Relaxed structures: F-43m GaAs(110) on P21/c Pb2O3(100)

2 cells of GaAs(110) on 1 of Pb2O3(100), with [001] along [010]; the film is strained by +0.2% and −2.1% in the plane and +0.4% along its normal. The learned potential PET-MAD placed the film on the substrate, for up to three pairs of terminations. DFT then relaxed up to 6 Å on each side of the interface, with the rest of the substrate held and the rest of the film rigid, and the same atoms of each slab alone.

The interface (24 As, 24 Ga, 48 O and 32 Pb atoms), relaxed in r2SCAN+rVV10:
128
Lattice="5.6587 0 0 0 7.8235 0 0 0 64" pbc="T T F"
Pb 4.217 3.003 6.731
Pb 4.272 6.915 6.73
O 0.538 3.888 6.845
O 2.291 7.802 6.841
O 5.07 1.151 7.944
O 3.422 5.063 7.944
Pb 1.425 0.432 8.627
Pb 1.407 4.344 8.627
O 2.553 2.39 8.788
O 0.28 6.3 8.794
O 5.294 3.634 9.871
O 3.198 7.547 9.87
Pb 4.268 1.659 9.965
Pb 4.219 5.57 9.965
O 0.564 0.9 10.579
O 2.264 4.809 10.579
O 3.547 2.048 11.908
O 4.94 5.96 11.908
Pb 1.359 2.694 12.036
Pb 1.47 6.606 12.036
Pb 4.188 0.368 13.583
Pb 4.3 4.28 13.583
O 0.718 1.014 13.712
O 2.111 4.926 13.712
O 3.346 2.185 14.956
O 5.142 6.097 14.956
Pb 1.439 1.354 15.668
Pb 1.39 5.266 15.668
O 0.381 3.303 15.824
O 2.448 7.215 15.824
O 5.278 0.712 16.754
O 3.211 4.623 16.754
Pb 4.219 2.66 16.91
Pb 4.269 6.572 16.91
O 2.313 1.829 17.622
O 0.516 5.741 17.622
O 4.94 3 18.866
O 3.547 6.912 18.866
Pb 1.47 3.647 18.995
Pb 1.359 7.558 18.995
Pb 4.3 1.32 20.542
Pb 4.188 5.232 20.542
O 2.111 1.966 20.671
O 0.718 5.878 20.671
O 5.142 3.138 21.915
O 3.346 7.049 21.915
Pb 1.39 2.307 22.627
Pb 1.439 6.218 22.627
O 0.381 0.343 22.783
O 2.448 4.255 22.783
O 3.211 1.664 23.713
O 5.278 5.576 23.713
Pb 4.269 3.613 23.869
Pb 4.219 7.524 23.869
O 0.516 2.781 24.581
O 2.313 6.693 24.581
O 4.94 0.041 25.825
O 3.547 3.953 25.825
Pb 1.47 0.687 25.954
Pb 1.359 4.599 25.954
Pb 4.188 2.272 27.501
Pb 4.3 6.184 27.501
O 0.718 2.919 27.63
O 2.111 6.83 27.63
O 3.464 4.065 28.925
O 5.05 0.121 29.013
O 2.466 1.331 29.465
Pb 1.523 3.294 29.548
Pb 1.353 7.299 29.526
O 0.504 5.264 29.922
O 3.091 6.327 30.762
O 5.495 2.743 30.864
Pb 4.32 4.563 30.896
Pb 4.125 0.709 31.045
O 0.899 0.06 31.599
O 2.514 3.393 31.558
Pb 1.731 6.073 32.67
Pb 1.157 2.075 32.807
O 5.149 5.266 32.846
O 2.462 0.23 33.805
Ga 4.649 5.408 34.614
As 3.247 3.495 34.825
As 3.629 7.631 35.043
Ga 4.84 1.853 35.385
As 0.609 5.579 36.73
Ga 2.174 3.708 36.98
Ga 2.131 7.47 36.991
As 0.813 1.695 37.091
Ga 5.037 5.596 38.892
Ga 4.931 1.679 38.994
As 3.553 3.678 38.981
As 3.541 7.512 38.982
As 0.712 1.683 40.968
Ga 2.144 3.639 40.968
As 0.712 5.595 40.968
Ga 2.144 7.55 40.968
Ga 4.973 1.683 42.974
As 3.541 3.639 42.974
Ga 4.973 5.594 42.974
As 3.541 7.551 42.974
As 0.712 1.683 44.979
Ga 2.144 3.639 44.979
As 0.712 5.595 44.979
Ga 2.144 7.55 44.979
Ga 4.973 1.683 46.985
As 3.541 3.639 46.985
Ga 4.973 5.594 46.985
As 3.541 7.551 46.985
As 0.712 1.683 48.99
Ga 2.144 3.639 48.99
As 0.712 5.595 48.99
Ga 2.144 7.55 48.99
Ga 4.973 1.683 50.996
As 3.541 3.639 50.996
Ga 4.973 5.594 50.996
As 3.541 7.551 50.996
As 0.686 1.682 53.018
Ga 2.129 3.638 52.981
As 0.686 5.594 53.018
Ga 2.129 7.55 52.981
As 3.548 3.635 54.983
As 3.548 7.546 54.983
Ga 4.99 1.679 55.094
Ga 4.99 5.591 55.094
Ga 1.733 3.631 56.572
Ga 1.733 7.543 56.572
As 0.524 1.675 57.258
As 0.524 5.586 57.258

The strained slab of F-43m GaAs(110) alone (24 As and 24 Ga atoms), relaxed in r2SCAN+rVV10:
48
Lattice="5.6587 0 0 0 7.8235 0 0 0 35.84" pbc="T T F"
As 3.347 3.645 6.645
As 3.347 7.558 6.644
Ga 4.556 1.69 7.33
Ga 4.557 5.602 7.329
Ga 2.155 3.649 8.808
Ga 2.155 7.562 8.808
As 0.713 1.694 8.918
As 0.713 5.605 8.917
Ga 4.956 1.697 10.921
As 3.512 3.654 10.884
Ga 4.956 5.609 10.92
As 3.512 7.565 10.884
As 0.706 1.698 12.906
Ga 2.139 3.653 12.906
As 0.706 5.61 12.906
Ga 2.139 7.565 12.906
Ga 4.968 1.698 14.912
As 3.536 3.654 14.912
Ga 4.968 5.609 14.912
As 3.536 7.566 14.912
As 0.706 1.698 16.917
Ga 2.139 3.653 16.917
As 0.706 5.61 16.917
Ga 2.139 7.565 16.917
Ga 4.968 1.698 18.923
As 3.536 3.654 18.923
Ga 4.968 5.609 18.923
As 3.536 7.566 18.923
As 0.706 1.698 20.929
Ga 2.139 3.653 20.929
As 0.706 5.61 20.929
Ga 2.139 7.565 20.929
Ga 4.968 1.698 22.934
As 3.536 3.654 22.934
Ga 4.968 5.609 22.934
As 3.536 7.566 22.934
Ga 2.124 3.653 24.919
Ga 2.124 7.565 24.919
As 0.681 1.697 24.956
As 0.681 5.609 24.956
As 3.543 3.65 26.921
As 3.543 7.561 26.921
Ga 4.985 1.694 27.032
Ga 4.985 5.606 27.032
Ga 1.728 3.646 28.51
Ga 1.728 7.558 28.51
As 0.519 1.69 29.196
As 0.519 5.601 29.196
